Relaxed surfaces of NiAsO3 (P-31m)

Miller indices refer to the conventional cell with roughly a = 5.1 Å, c = 5.6 Å. A slab's termination, or an adsorbate's site, needn't be the most stable one. Unless it was free, the lattice is the bulk crystal's, which may come from another functional.

A (0001) slab (8 As, 8 Ni and 24 O atoms), relaxed in r2SCAN:
40
Lattice="4.9712 0 0 0 8.6104 0 0 0 23.1809" pbc="T T F"
As 0.008 0 6.904
As 2.493 4.305 6.904
O 1.627 0 7.636
O 4.175 1.395 7.633
O 1.69 2.91 7.633
O 4.112 4.305 7.636
O 1.69 5.7 7.633
O 4.175 7.215 7.633
Ni 2.485 1.436 8.692
Ni 4.971 2.869 8.692
Ni 4.971 5.741 8.692
Ni 2.485 7.174 8.692
O 3.329 0 9.892
O 0.815 1.421 9.892
O 3.301 2.884 9.892
O 0.843 4.305 9.892
O 3.301 5.726 9.892
O 0.815 7.189 9.892
As 4.968 0 10.354
As 2.483 4.305 10.354
As 0.003 0 12.826
As 2.489 4.305 12.826
O 1.642 0 13.289
O 4.156 1.421 13.289
O 1.67 2.884 13.289
O 4.128 4.305 13.289
O 1.67 5.726 13.289
O 4.156 7.189 13.289
Ni 2.486 1.436 14.488
Ni 0.001 2.869 14.488
Ni 0.001 5.741 14.488
Ni 2.486 7.174 14.488
O 3.345 0 15.545
O 0.796 1.395 15.548
O 3.281 2.91 15.548
O 0.859 4.305 15.545
O 3.281 5.7 15.548
O 0.796 7.215 15.548
As 4.964 0 16.277
As 2.478 4.305 16.277
